Relaxed structures from a DFT study of N on Si's site at the Frank partial of interstitial type in Si (Fd-3m)

They can include metastable forms and reference structures, such as a clean host or a free molecule. Learned potentials proposed many of the starting structures, and made any amorphous part.

The defect in the dipole's cell (NSi623, charge +1), relaxed in r2SCAN:
624
Lattice="20.0514 -20.3168 -0.0005 20.2121 20.3168 -0.0013 0 0 15.3992" pbc="T T T"
Si 25.36 -12.383 0.02
Si 18.64 -9.775 0.016
Si 14.115 -9.171 0.003
Si 20.891 -9.017 0.038
Si 14.133 -6.777 0.042
Si 25.558 6.787 0.043
Si 18.795 9.025 0.039
Si 25.578 9.179 0.003
Si 21.045 9.771 0.018
Si 14.336 12.41 0.022
Si 25.377 -10.038 0.058
Si 27.663 -9.502 0.102
Si 27.665 -7.114 0.118
Si 20.92 -6.663 0.078
Si 29.931 -6.524 0.129
Si 23.201 -5.969 0.099
Si 16.368 -5.902 0.067
Si 23.246 -3.592 0.138
Si 16.382 -3.52 0.118
Si 11.799 -2.815 0.121
Si 18.661 -2.738 0.128
Si 21.034 2.753 0.128
Si 27.906 2.826 0.113
Si 23.312 3.534 0.118
Si 16.448 3.608 0.14
Si 23.324 5.914 0.067
Si 16.491 5.985 0.1
Si 9.774 6.568 0.131
Si 18.77 6.674 0.079
Si 12.038 7.151 0.119
Si 12.036 9.536 0.102
Si 14.32 10.065 0.059
Si 29.952 -4.115 0.169
Si 25.535 -2.882 0.166
Si 18.71 -0.365 0.192
Si 20.987 0.38 0.192
Si 14.162 2.897 0.168
Si 9.755 4.169 0.176
Si 25.541 -0.463 0.273
Si 14.172 0.474 0.28
Si 11.911 -0.295 0.427
Si 27.807 0.314 0.412
Si 8.302 -1.339 1.476
Si 33.674 1.139 1.492
Si 31.391 1.356 1.483
Si 6.015 -1.138 1.599
Si 19.684 -19.147 1.72
Si 35.853 -1.944 1.731
Si 33.744 -1.112 1.664
Si 5.948 1.124 1.658
Si 3.838 1.957 1.742
Si 37.727 1.979 1.694
Si 22.09 18.352 1.731
Si 19.942 19.16 1.748
Si 17.547 -16.001 1.828
Si 19.747 -15.21 1.847
Si 13.094 -13.251 1.845
Si 6.389 -4.771 1.841
Si 8.506 -3.638 1.841
Si 31.189 3.646 1.85
Si 33.323 4.726 1.801
Si 22.13 16.009 1.833
Si 24.117 -16.06 1.869
Si 26.441 -13.247 1.944
Si 19.748 -12.878 1.894
Si 15.263 -12.248 1.88
Si 21.984 -12.146 1.917
Si 15.273 -9.887 1.92
Si 10.808 -9.582 1.893
Si 17.5 -9.025 1.944
Si 10.857 -7.201 1.889
Si 33.334 -4.705 1.887
Si 35.631 -4.241 1.871
Si 6.361 4.743 1.898
Si 28.846 7.191 1.879
Si 22.193 9.032 1.946
Si 28.891 9.576 1.884
Si 24.422 9.887 1.925
Si 17.701 12.17 1.911
Si 24.432 12.244 1.887
Si 19.939 12.883 1.896
Si 26.616 13.218 1.866
Si 13.25 13.28 1.939
Si 19.937 15.213 1.853
Si 28.74 -10.43 2.03
Si 22.008 -9.81 1.96
Si 24.284 -9.179 1.984
Si 31.001 -7.476 2.039
Si 24.308 -6.814 2.021
Si 17.519 -6.661 1.986
Si 26.589 -6.193 2.047
Si 12.978 -6.037 1.971
Si 19.781 -5.883 2.006
Si 12.967 -3.598 2.036
Si 19.814 -3.518 2.048
Si 24.472 2.75 2.046
Si 19.881 3.533 2.049
Si 26.734 3.609 2.03
Si 19.912 5.897 2.007
Si 26.718 6.044 1.968
Si 13.104 6.214 2.047
Si 22.175 6.67 1.988
Si 15.384 6.833 2.022
Si 8.693 7.505 2.041
Si 15.407 9.198 1.986
Si 17.68 9.831 1.957
Si 10.954 10.458 2.03
Si 26.628 -3.786 2.082
Si 28.907 -3.135 2.136
Si 22.104 -2.785 2.067
Si 15.228 -2.737 2.05
Si 22.135 -0.408 2.12
Si 17.57 0.424 2.125
Si 17.593 2.801 2.068
Si 10.789 3.16 2.137
Si 13.068 3.805 2.083
Si 15.303 -0.34 2.177
Si 24.406 0.355 2.171
Si 28.823 -0.7 2.425
Si 10.872 0.721 2.428
Si 8.818 -0.065 3.339
Si 30.873 0.078 3.341
Si 5.035 -1.928 3.544
Si 34.638 1.931 3.503
Si 32.543 -1.58 3.581
Si 2.88 -1.158 3.646
Si 36.787 1.162 3.637
Si 7.137 1.597 3.583
Si 20.709 -18.345 3.661
Si 36.847 -1.147 3.659
Si 2.807 1.155 3.651
Si 34.514 4.216 3.742
Si 18.932 18.351 3.676
Si 20.821 -16.005 3.77
Si 23.04 -15.266 3.794
Si 16.463 -15.231 3.761
Si 23.073 -12.951 3.84
Si 16.429 -12.911 3.805
Si 18.641 -12.102 3.824
Si 11.962 -10.259 3.809
Si 14.117 -9.178 3.849
Si 9.71 -6.551 3.806
Si 5.182 -4.219 3.755
Si 9.729 -4.157 3.79
Si 32.251 -3.866 3.819
Si 7.44 3.882 3.821
Si 29.96 4.162 3.792
Si 29.988 6.548 3.801
Si 32.133 7.685 3.782
Si 27.744 10.236 3.813
Si 21.05 12.111 3.825
Si 27.787 12.603 3.794
Si 23.263 12.92 3.807
Si 16.614 12.962 3.84
Si 23.225 15.241 3.764
Si 16.648 15.274 3.798
Si 18.863 16.011 3.773
Si 25.353 -12.39 3.869
Si 25.37 -10.046 3.908
Si 18.648 -9.761 3.866
Si 20.897 -9.01 3.888
Si 14.135 -6.782 3.89
Si 20.922 -6.658 3.928
Si 23.202 -5.968 3.949
Si 16.369 -5.904 3.916
Si 23.327 5.913 3.916
Si 18.769 6.676 3.927
Si 25.562 6.785 3.891
Si 18.794 9.028 3.886
Si 25.58 9.177 3.852
Si 21.044 9.771 3.867
Si 14.317 10.068 3.906
Si 14.333 12.413 3.867
Si 27.655 -9.514 3.952
Si 27.653 -7.13 3.969
Si 29.917 -6.546 3.981
Si 29.938 -4.148 4.025
Si 23.246 -3.591 3.989
Si 16.383 -3.522 3.967
Si 25.533 -2.881 4.017
Si 11.799 -2.817 3.971
Si 18.662 -2.738 3.978
Si 18.714 -0.365 4.04
Si 20.992 0.38 4.04
Si 21.036 2.753 3.977
Si 27.893 2.826 3.97
Si 14.162 2.897 4.018
Si 23.316 3.533 3.965
Si 16.449 3.609 3.99
Si 9.753 4.168 4.027
Si 16.491 5.986 3.951
Si 9.773 6.567 3.981
Si 12.037 7.15 3.969
Si 12.034 9.534 3.952
Si 25.524 -0.46 4.13
Si 14.172 0.474 4.129
Si 11.911 -0.296 4.276
Si 27.783 0.313 4.277
Si 8.296 -1.34 5.323
Si 31.384 1.348 5.329
Si 6.008 -1.137 5.448
Si 33.747 -1.105 5.507
Si 5.919 1.124 5.506
Si 33.669 1.156 5.46
Si 19.722 -19.147 5.599
Si 35.85 -1.948 5.585
Si 3.798 1.953 5.59
Si 37.785 1.983 5.577
Si 22.087 18.35 5.579
Si 19.94 19.159 5.596
Si 24.108 -16.066 5.718
Si 17.556 -15.994 5.682
Si 19.751 -15.205 5.702
Si 13.085 -13.224 5.716
Si 19.751 -12.874 5.746
Si 15.263 -12.238 5.735
Si 10.82 -9.603 5.741
Si 10.862 -7.216 5.737
Si 6.386 -4.774 5.69
Si 33.333 -4.727 5.747
Si 35.627 -4.246 5.717
Si 8.502 -3.637 5.689
Si 31.188 3.644 5.689
Si 6.354 4.74 5.747
Si 33.309 4.766 5.682
Si 28.841 7.205 5.738
Si 28.89 9.581 5.74
Si 24.43 12.245 5.736
Si 19.939 12.884 5.746
Si 26.616 13.215 5.716
Si 19.939 15.214 5.702
Si 22.132 16.008 5.684
Si 26.436 -13.25 5.794
Si 21.986 -12.144 5.768
Si 15.273 -9.881 5.774
Si 22.009 -9.808 5.81
Si 24.284 -9.179 5.835
Si 17.501 -9.022 5.795
Si 17.519 -6.659 5.837
Si 12.979 -6.043 5.82
Si 26.718 6.046 5.82
Si 22.176 6.67 5.837
Si 22.193 9.032 5.795
Si 15.404 9.202 5.836
Si 17.682 9.823 5.811
Si 24.422 9.887 5.774
Si 17.704 12.157 5.769
Si 13.25 13.265 5.795
Si 28.736 -10.435 5.881
Si 30.998 -7.484 5.89
Si 24.307 -6.815 5.871
Si 26.587 -6.195 5.897
Si 19.782 -5.882 5.857
Si 26.626 -3.787 5.933
Si 12.969 -3.602 5.885
Si 19.815 -3.517 5.899
Si 22.104 -2.784 5.918
Si 15.228 -2.739 5.899
Si 17.594 2.801 5.917
Si 24.467 2.751 5.899
Si 19.882 3.534 5.898
Si 26.726 3.61 5.884
Si 13.068 3.805 5.933
Si 19.912 5.9 5.857
Si 13.104 6.214 5.897
Si 15.383 6.836 5.872
Si 8.688 7.501 5.891
Si 10.951 10.452 5.881
Si 28.904 -3.143 5.986
Si 22.13 -0.407 5.975
Si 15.304 -0.342 6.026
Si 17.571 0.423 5.973
Si 24.398 0.357 6.029
Si 10.79 3.16 5.986
Si 28.819 -0.707 6.28
Si 10.873 0.72 6.276
Si 8.818 -0.063 7.182
Si 30.871 0.074 7.194
Si 5.032 -1.928 7.394
Si 32.547 -1.58 7.427
Si 7.138 1.598 7.417
Si 2.877 -1.158 7.497
Si 36.852 -1.146 7.506
Si 2.801 1.155 7.525
Si 36.785 1.164 7.494
Si 34.633 1.927 7.473
Si 18.936 18.352 7.527
Si 20.702 -18.346 7.551
Si 20.821 -16.004 7.625
Si 23.04 -15.265 7.646
Si 16.463 -15.23 7.615
Si 9.71 -6.551 7.649
Si 5.181 -4.218 7.605
Si 9.729 -4.158 7.634
Si 29.963 4.16 7.634
Si 34.513 4.219 7.603
Si 27.787 12.603 7.646
Si 23.225 15.242 7.616
Si 16.648 15.273 7.643
Si 18.863 16.011 7.622
Si 23.073 -12.95 7.691
Si 16.429 -12.91 7.657
Si 25.353 -12.39 7.72
Si 18.642 -12.101 7.675
Si 11.962 -10.259 7.674
Si 18.649 -9.76 7.718
Si 14.117 -9.178 7.705
Si 20.897 -9.009 7.739
Si 14.135 -6.782 7.743
Si 32.255 -3.865 7.671
Si 7.44 3.882 7.667
Si 29.99 6.546 7.654
Si 25.561 6.787 7.741
Si 32.134 7.685 7.657
Si 18.793 9.029 7.742
Si 25.579 9.178 7.702
Si 21.044 9.771 7.717
Si 27.744 10.236 7.669
Si 21.05 12.112 7.675
Si 14.333 12.416 7.726
Si 23.262 12.92 7.657
Si 16.614 12.962 7.691
Si 25.371 -10.045 7.758
Si 27.656 -9.512 7.803
Si 27.655 -7.128 7.819
Si 20.923 -6.657 7.779
Si 29.919 -6.545 7.831
Si 23.203 -5.966 7.8
Si 16.369 -5.904 7.767
Si 23.248 -3.589 7.841
Si 16.382 -3.522 7.818
Si 11.8 -2.817 7.818
Si 18.661 -2.738 7.828
Si 21.034 2.753 7.828
Si 27.895 2.827 7.817
Si 23.312 3.534 7.817
Si 16.449 3.608 7.839
Si 23.326 5.914 7.766
Si 16.491 5.986 7.799
Si 9.773 6.566 7.831
Si 18.769 6.676 7.78
Si 12.037 7.149 7.819
Si 12.034 9.533 7.803
Si 14.317 10.069 7.762
Si 29.942 -4.145 7.877
Si 25.536 -2.876 7.868
Si 18.709 -0.365 7.891
Si 20.985 0.381 7.891
Si 14.163 2.897 7.867
Si 9.753 4.167 7.876
Si 25.531 -0.455 7.984
Si 14.173 0.474 7.978
Si 11.912 -0.296 8.124
Si 27.797 0.316 8.136
Si 8.301 -1.339 9.169
Si 31.396 1.344 9.18
Si 6.014 -1.137 9.295
Si 35.863 -1.945 9.433
Si 33.757 -1.116 9.35
Si 5.947 1.125 9.351
Si 33.668 1.138 9.437
Si 3.836 1.957 9.433
Si 22.087 18.353 9.431
Si 19.938 19.161 9.449
Si 19.672 -19.146 9.482
Si 17.548 -15.998 9.538
Si 6.388 -4.771 9.538
Si 8.506 -3.637 9.535
Si 37.713 1.981 9.463
Si 31.189 3.635 9.53
Si 22.129 16.01 9.535
Si 24.117 -16.06 9.566
Si 19.748 -15.209 9.556
Si 13.094 -13.25 9.587
Si 26.441 -13.247 9.644
Si 19.749 -12.877 9.597
Si 15.263 -12.247 9.59
Si 21.985 -12.144 9.619
Si 15.273 -9.886 9.628
Si 10.809 -9.584 9.589
Si 17.5 -9.024 9.647
Si 10.857 -7.203 9.586
Si 33.335 -4.7 9.61
Si 35.634 -4.242 9.565
Si 6.361 4.743 9.596
Si 33.322 4.729 9.556
Si 28.847 7.19 9.596
Si 22.193 9.032 9.645
Si 28.892 9.574 9.596
Si 24.421 9.887 9.623
Si 17.7 12.171 9.627
Si 24.431 12.244 9.585
Si 19.939 12.884 9.597
Si 26.615 13.219 9.564
Si 19.936 15.214 9.553
Si 28.74 -10.43 9.731
Si 22.01 -9.807 9.661
Si 24.287 -9.175 9.685
Si 31.002 -7.479 9.74
Si 24.313 -6.809 9.721
Si 17.518 -6.661 9.688
Si 26.596 -6.184 9.747
Si 12.978 -6.037 9.669
Si 19.781 -5.883 9.707
Si 12.967 -3.598 9.734
Si 19.813 -3.518 9.749
Si 15.227 -2.738 9.749
Si 24.467 2.753 9.75
Si 19.88 3.533 9.749
Si 26.728 3.612 9.731
Si 19.911 5.897 9.707
Si 26.716 6.046 9.67
Si 13.104 6.214 9.747
Si 22.174 6.67 9.687
Si 15.384 6.834 9.721
Si 8.692 7.505 9.741
Si 15.406 9.199 9.686
Si 17.679 9.832 9.665
Si 10.955 10.456 9.731
Si 13.249 13.284 9.653
Si 26.637 -3.771 9.784
Si 28.923 -3.123 9.839
Si 22.102 -2.784 9.767
Si 22.125 -0.408 9.823
Si 17.569 0.424 9.824
Si 17.592 2.801 9.767
Si 10.789 3.159 9.835
Si 13.068 3.805 9.782
Si 15.302 -0.341 9.876
Si 24.391 0.358 9.876
Si 10.875 0.719 10.125
Si 28.857 -0.678 10.157
Si 8.822 -0.068 11.033
Si 30.939 0.122 11.089
Si 5.041 -1.93 11.242
Si 32.602 -1.522 11.308
Si 2.888 -1.159 11.344
Si 7.146 1.597 11.272
Si 20.754 -18.342 11.373
Si 36.872 -1.154 11.355
Si 36.729 1.145 11.411
Si 2.841 1.154 11.356
Si 18.952 18.345 11.383
Si 20.835 -16.001 11.471
Si 16.443 -15.281 11.478
Si 23.051 -15.259 11.494
Si 16.412 -12.945 11.511
Si 23.08 -12.945 11.54
Si 18.629 -12.121 11.527
Si 11.953 -10.242 11.514
Si 9.708 -6.547 11.501
Si 5.185 -4.22 11.454
Si 9.728 -4.154 11.485
Si 32.279 -3.818 11.55
Si 7.443 3.883 11.517
Si 29.99 4.118 11.499
Si 34.485 4.122 11.502
Si 29.991 6.521 11.516
Si 32.116 7.707 11.493
Si 27.74 10.242 11.516
Si 21.052 12.111 11.524
Si 27.786 12.607 11.494
Si 23.264 12.918 11.506
Si 23.229 15.24 11.462
Si 16.635 15.307 11.512
Si 18.863 16.008 11.477
Si 25.36 -12.383 11.569
Si 25.378 -10.037 11.608
Si 18.642 -9.774 11.568
Si 14.114 -9.172 11.552
Si 20.893 -9.016 11.588
Si 14.133 -6.778 11.591
Si 20.921 -6.662 11.628
Si 23.202 -5.967 11.649
Si 16.368 -5.902 11.616
Si 34.51 1.787 11.581
Si 23.324 5.914 11.616
Si 16.491 5.985 11.649
Si 18.77 6.674 11.628
Si 25.558 6.787 11.59
Si 18.795 9.026 11.589
Si 25.578 9.179 11.552
Si 21.044 9.771 11.567
Si 14.32 10.066 11.609
Si 14.336 12.412 11.571
Si 16.61 12.985 11.553
Si 27.663 -9.501 11.652
Si 27.666 -7.114 11.668
Si 29.933 -6.528 11.679
Si 29.962 -4.122 11.727
Si 23.247 -3.59 11.689
Si 16.381 -3.52 11.667
Si 25.535 -2.873 11.717
Si 11.799 -2.815 11.669
Si 18.66 -2.738 11.678
Si 18.71 -0.365 11.742
Si 20.986 0.38 11.742
Si 21.034 2.753 11.678
Si 27.894 2.835 11.669
Si 14.162 2.897 11.717
Si 23.312 3.534 11.667
Si 16.448 3.608 11.689
Si 9.755 4.168 11.726
Si 9.774 6.568 11.681
Si 12.039 7.151 11.669
Si 12.036 9.535 11.653
Si 25.521 -0.453 11.828
Si 14.172 0.474 11.829
Si 11.912 -0.295 11.975
Si 27.778 0.338 11.969
Si 8.3 -1.339 13.022
Si 6.013 -1.137 13.147
Si 31.786 1.349 13.078
Si 33.76 -0.826 13.211
Si 5.946 1.125 13.204
N 33.698 1.079 13.174
Si 19.771 -19.157 13.299
Si 35.823 -1.843 13.286
Si 3.834 1.958 13.287
Si 37.842 1.966 13.274
Si 22.106 18.343 13.28
Si 19.963 19.153 13.298
Si 24.118 -16.06 13.417
Si 17.578 -16.013 13.382
Si 19.765 -15.205 13.401
Si 13.087 -13.163 13.42
Si 19.755 -12.875 13.445
Si 15.271 -12.224 13.436
Si 10.809 -9.583 13.44
Si 10.857 -7.201 13.437
Si 6.388 -4.772 13.389
Si 35.595 -4.166 13.417
Si 8.505 -3.637 13.388
Si 31.287 3.635 13.378
Si 6.362 4.744 13.446
Si 33.318 4.842 13.381
Si 28.836 7.201 13.436
Si 28.888 9.583 13.439
Si 24.431 12.245 13.435
Si 19.941 12.881 13.446
Si 26.615 13.218 13.415
Si 19.943 15.211 13.403
Si 22.137 16.003 13.384
Si 26.442 -13.246 13.493
Si 21.99 -12.141 13.468
Si 15.277 -9.87 13.474
Si 22.012 -9.805 13.51
Si 24.29 -9.172 13.534
Si 17.503 -9.018 13.495
Si 17.521 -6.656 13.537
Si 12.977 -6.036 13.52
Si 33.333 -4.724 13.45
Si 26.713 6.047 13.52
Si 22.174 6.671 13.537
Si 22.192 9.032 13.495
Si 15.407 9.198 13.535
Si 17.681 9.826 13.511
Si 24.421 9.888 13.474
Si 17.704 12.163 13.469
Si 13.253 13.265 13.497
Si 28.741 -10.428 13.58
Si 31.002 -7.475 13.589
Si 24.316 -6.806 13.57
Si 26.599 -6.179 13.596
Si 19.782 -5.881 13.556
Si 26.641 -3.768 13.631
Si 12.967 -3.598 13.585
Si 19.814 -3.517 13.598
Si 22.103 -2.784 13.617
Si 15.227 -2.737 13.599
Si 17.592 2.801 13.617
Si 24.467 2.752 13.6
Si 19.88 3.533 13.599
Si 26.727 3.613 13.585
Si 13.068 3.805 13.633
Si 19.911 5.897 13.557
Si 13.105 6.214 13.597
Si 15.384 6.833 13.571
Si 8.694 7.506 13.59
Si 10.955 10.459 13.581
Si 28.922 -3.104 13.676
Si 22.128 -0.407 13.674
Si 15.302 -0.34 13.727
Si 17.569 0.424 13.674
Si 24.396 0.357 13.729
Si 10.79 3.16 13.686
Si 28.865 -0.65 13.933
Si 10.874 0.72 13.976
Si 34.532 1.782 14.819
Si 8.822 -0.067 14.886
Si 30.919 0.143 14.861
Si 5.041 -1.93 15.095
Si 32.573 -1.521 15.101
Si 36.741 1.145 15.12
Si 7.146 1.597 15.125
Si 20.757 -18.342 15.232
Si 2.888 -1.159 15.198
Si 36.878 -1.153 15.214
Si 2.843 1.153 15.216
Si 34.491 4.096 15.232
Si 18.956 18.343 15.223
Si 20.835 -16.001 15.323
Si 16.441 -15.286 15.297
Si 23.051 -15.259 15.345
Si 5.185 -4.22 15.305
Si 9.728 -4.154 15.337
Si 32.268 -3.823 15.344
Si 30 4.125 15.32
Si 29.992 6.527 15.337
Si 32.116 7.713 15.349
Si 27.786 12.607 15.344
Si 23.229 15.239 15.316
Si 16.634 15.306 15.33
Si 18.863 16.006 15.32
Si 16.411 -12.949 15.351
Si 23.08 -12.945 15.39
Si 18.628 -12.123 15.372
Si 11.952 -10.238 15.369
Si 9.708 -6.547 15.353
Si 7.443 3.883 15.368
Si 27.74 10.242 15.365
Si 21.052 12.111 15.375
Si 23.264 12.918 15.358
Si 16.61 12.985 15.38
